Relaxed structures: β-AlIn0.5Ga0.5O3/β-Al0.25In0.5Ga1.25O3 on β-AlIn0.5Ga0.5O3(010)

Each layer is strained to the substrate's lattice, and an alloy is one ordered cell. In a superlattice, the layers' middles were held while the interfaces relaxed.

Bulk beta-Al0.25In0.5Ga1.25O3, strained in its (010) plane (Al0.25In0.5Ga1.25O3), relaxed in r2SCAN:
{"group": "Pm", "cell": {"a": 5.819, "b": 3.146, "c": 12.395, "beta": 102.96}, "sites": [["Al", "1b", 0.2997, 0.5, 0.1502], ["Ga", "1a", 0.2149, 0, 0.9191], ["Ga", "1a", 0.7933, 0, 0.0884], ["Ga", "1b", 0.2, 0.5, 0.4032], ["Ga", "1b", 0.7038, 0.5, 0.8516], ["Ga", "1b", 0.7961, 0.5, 0.5936], ["In", "1a", 0.3235, 0, 0.6628], ["In", "1a", 0.672, 0, 0.3361], ["O", "1a", 0.1104, 0, 0.1539], ["O", "1a", 0.2532, 0, 0.484], ["O", "1a", 0.4543, 0, 0.8415], ["O", "1a", 0.5407, 0, 0.1586], ["O", "1a", 0.7438, 0, 0.5128], ["O", "1a", 0.9019, 0, 0.846], ["O", "1b", 0.096, 0.5, 0.6706], ["O", "1b", 0.2537, 0.5, 0.9991], ["O", "1b", 0.4067, 0.5, 0.3101], ["O", "1b", 0.5863, 0.5, 0.6845], ["O", "1b", 0.7504, 0.5, 0.0084], ["O", "1b", 0.8996, 0.5, 0.3255]]}

A superlattice of the two layers (17 Al, 25 Ga, 14 In and 84 O atoms), relaxed in r2SCAN:
140
Lattice="5.819 0 0 -2.7792 12.0794 0 0 0 21.7868" pbc="T T T"
O 0.21 1.826 0.007
O 2.7 1.897 0.014
In 2.962 4.05 0.026
O 0.134 5.876 0.034
O 2.895 6.198 0.024
In 0.051 8.048 0.022
O -1.304 12.018 1.513
O 4.332 0.101 1.576
Al 1.328 1.78 1.565
O 1.493 3.734 1.583
O 4.331 3.935 1.586
Ga 0.043 4.876 1.59
Ga 2.988 7.178 1.588
O -1.31 8.128 1.583
O 1.524 8.299 1.572
Ga 1.758 10.302 1.551
Ga 4.371 1.062 3.146
O 0.222 1.837 3.139
O 2.703 1.903 3.139
In 2.971 4.051 3.148
O 2.901 6.192 3.149
In 0.044 8.024 3.149
O 2.901 10.23 3.141
Ga -1.297 11.112 3.132
O 0.13 5.859 3.155
O 0.31 10.173 3.151
O 4.343 0.102 4.718
Al 1.326 1.815 4.718
O 1.505 3.745 4.718
O 4.33 3.932 4.718
Ga 0.043 4.871 4.718
Ga 2.983 7.17 4.718
O -1.305 8.1 4.718
O 1.509 8.268 4.718
Ga 1.728 10.286 4.718
O -1.3 12.069 4.718
Ga 4.37 1.068 6.291
O 0.215 1.859 6.291
O 2.706 1.915 6.291
In 2.976 4.06 6.291
O 0.128 5.846 6.291
O 2.903 6.194 6.291
In 0.04 8.006 6.291
O 0.305 10.165 6.291
O 2.897 10.219 6.291
Ga -1.304 11.103 6.291
O 4.343 0.105 7.864
Al 1.325 1.804 7.864
O 1.499 3.737 7.862
O 4.331 3.924 7.861
Ga 0.04 4.868 7.858
Ga 2.987 7.172 7.858
O -1.305 8.108 7.862
O 1.516 8.273 7.859
Ga 1.731 10.293 7.865
O -1.297 12.062 7.865
Ga 4.369 1.054 9.448
O 0.222 1.824 9.441
O 2.701 1.894 9.436
In 2.967 4.042 9.425
O 0.136 5.857 9.419
O 2.906 6.185 9.422
In 0.052 8.022 9.425
O 0.316 10.179 9.436
O 2.896 10.242 9.442
Ga -1.296 11.107 9.447
O 4.339 0.13 11.048
Al 1.322 1.77 11.016
O 1.492 3.717 10.999
O 4.337 3.927 10.977
Ga 0.047 4.869 10.979
Ga 2.992 7.175 10.981
O -1.308 8.129 10.984
O 1.53 8.296 10.995
Ga 1.749 10.316 11.025
O -1.296 12.012 11.059
In 2.974 4.034 12.539
O 0.137 5.872 12.53
O 2.9 6.187 12.54
In 0.058 8.039 12.541
Al 4.367 1.036 12.572
O 0.172 1.784 12.557
O 2.755 1.872 12.552
O 0.274 10.209 12.605
O 2.904 10.3 12.613
Al -1.311 11.084 12.577
O 4.336 0.113 14.089
Al 1.318 1.745 14.096
O 1.484 3.705 14.089
O 4.345 3.928 14.087
Ga 0.051 4.876 14.084
Ga 2.982 7.2 14.084
O -1.304 8.13 14.09
O 1.553 8.37 14.088
Al 1.711 10.344 14.106
O -1.289 11.988 14.101
Al 4.361 1.001 15.628
O 0.17 1.746 15.628
O 2.751 1.848 15.628
In 2.965 4.018 15.628
O 0.145 5.89 15.628
O 2.895 6.189 15.628
In 0.075 8.062 15.628
O 0.289 10.231 15.628
O 2.87 10.334 15.628
Al -1.321 11.079 15.628
O 4.333 0.11 17.168
Al 1.314 1.728 17.168
O 1.477 3.695 17.168
O 4.344 3.929 17.168
Ga 0.051 4.875 17.168
Ga 2.989 7.204 17.168
O -1.304 8.15 17.168
O 1.563 8.384 17.168
Al 1.726 10.352 17.168
O -1.293 11.969 17.168
Al 4.362 1.018 18.692
O 0.169 1.764 18.704
O 2.752 1.862 18.711
In 2.968 4.034 18.711
O 0.135 5.882 18.716
O 2.886 6.196 18.713
In 0.071 8.05 18.71
O 0.285 10.223 18.703
O 2.874 10.32 18.699
Al -1.323 11.079 18.709
O 4.332 0.086 20.197
Al 1.325 1.757 20.236
O 1.486 3.721 20.246
Al 1.712 10.332 20.227
O -1.296 11.995 20.239
O 4.336 3.933 20.266
Ga 0.045 4.878 20.267
Ga 2.979 7.203 20.261
O -1.305 8.126 20.253
O 1.548 8.371 20.256
O 0.268 10.216 21.742
O 2.899 10.31 21.735
Ga 4.363 1.041 21.776
Al -1.313 11.097 21.772
